Relaxed structures: Al0.25Ga0.75N/GaN on ZnO(10−10)

Each layer is strained to the substrate's lattice, and an alloy is one quasirandom cell.

A superlattice of the two layers (Al8Ga56N64), relaxed in r2SCAN:
128
Lattice="10.428 0 0 0 6.456 0 0 0 21.7668" pbc="T T T"
N 0.671 1.574 0.938
Ga 3.908 1.607 0.914
Ga 9.122 1.615 0.903
N 5.88 1.653 0.938
Ga 9.122 4.842 0.906
N 0.671 4.882 0.94
Ga 3.908 4.85 0.918
N 5.882 4.807 0.951
Al 1.306 0.001 1.807
N 3.228 0.001 1.837
Ga 6.503 0.007 1.814
N 8.464 0.002 1.784
Ga 1.298 3.228 1.795
N 3.259 3.228 1.789
Al 6.51 3.225 1.812
N 8.424 3.228 1.778
N 0.665 0.003 3.588
Al 3.904 0.004 3.611
N 5.82 0.041 3.648
Ga 9.121 0.007 3.613
N 0.642 3.225 3.624
Ga 3.927 3.224 3.615
N 5.906 3.189 3.613
Ga 9.099 3.22 3.61
Ga 1.309 1.613 4.504
N 3.282 1.581 4.477
Al 6.495 1.608 4.512
N 8.413 1.608 4.494
Ga 1.308 4.843 4.501
N 8.471 4.847 4.491
N 3.289 4.874 4.472
Ga 6.501 4.85 4.502
N 0.665 1.65 6.348
Ga 3.915 1.616 6.324
N 5.897 1.579 6.317
Ga 9.112 1.612 6.318
N 0.674 4.806 6.349
Ga 3.906 4.839 6.325
Ga 9.121 4.844 6.323
N 5.878 4.877 6.352
Ga 1.297 0.001 7.211
N 3.258 0.002 7.204
Al 6.509 0.001 7.21
Al 1.304 3.227 7.211
N 3.229 3.225 7.237
Ga 6.504 3.228 7.215
N 8.465 3.228 7.202
N 8.424 6.455 7.199
N 0.665 3.229 8.99
Al 3.903 3.23 9.015
Ga 9.122 3.233 9.029
N 5.905 6.419 9.009
Ga 9.098 6.449 9.03
N 0.642 6.453 9.042
Ga 3.926 6.452 9.029
N 5.819 3.264 9.052
Ga 1.309 1.62 9.91
N 3.287 1.649 9.883
Ga 6.501 1.618 9.907
N 8.469 1.619 9.914
Ga 1.31 4.835 9.911
N 3.28 4.804 9.885
Al 6.496 4.838 9.906
N 8.411 4.835 9.913
N 0.662 1.617 11.747
Ga 3.909 1.618 11.735
N 5.869 1.612 11.748
Ga 9.123 1.615 11.745
N 0.652 4.838 11.744
Ga 3.919 4.836 11.73
N 5.887 4.843 11.699
Ga 9.113 4.84 11.736
Ga 1.303 3.23 12.647
N 3.266 3.23 12.637
Ga 6.516 3.233 12.633
N 8.479 3.228 12.64
Ga 1.302 6.453 12.639
N 3.267 6.452 12.623
Ga 6.517 6.45 12.633
N 8.48 6.455 12.637
N 0.66 -0.001 14.481
N 0.658 3.228 14.484
Ga 3.911 3.229 14.473
N 5.873 3.231 14.475
Ga 9.123 3.228 14.476
Ga 3.91 6.455 14.467
N 5.872 6.453 14.474
Ga 9.125 6.455 14.474
Ga 1.304 1.614 15.379
N 3.267 1.613 15.368
Ga 6.517 1.613 15.373
N 8.479 1.613 15.37
Ga 1.304 4.842 15.38
N 3.266 4.843 15.369
Ga 6.517 4.843 15.378
N 8.48 4.843 15.371
N 0.659 1.615 17.219
Ga 3.911 1.614 17.208
N 5.873 1.613 17.216
Ga 9.124 1.614 17.208
N 0.659 4.841 17.22
Ga 3.911 4.842 17.208
N 5.873 4.843 17.218
Ga 9.124 4.842 17.208
Ga 1.304 0 18.114
N 3.267 0 18.105
Ga 6.517 0 18.119
N 8.479 0 18.103
Ga 1.304 3.228 18.12
N 3.266 3.228 18.107
Ga 6.517 3.229 18.115
N 8.48 3.228 18.103
Ga 3.912 0 19.943
Ga 9.124 0 19.939
Ga 3.91 3.229 19.948
Ga 9.124 3.229 19.941
N 0.659 0 19.95
N 5.874 0 19.964
N 0.661 3.229 19.963
N 5.873 3.229 19.954
N 3.267 1.611 20.842
N 8.481 1.614 20.832
N 3.268 4.846 20.844
N 8.481 4.843 20.834
Ga 1.303 1.609 20.855
Ga 6.517 1.619 20.858
Ga 1.303 4.848 20.857
Ga 6.516 4.839 20.864
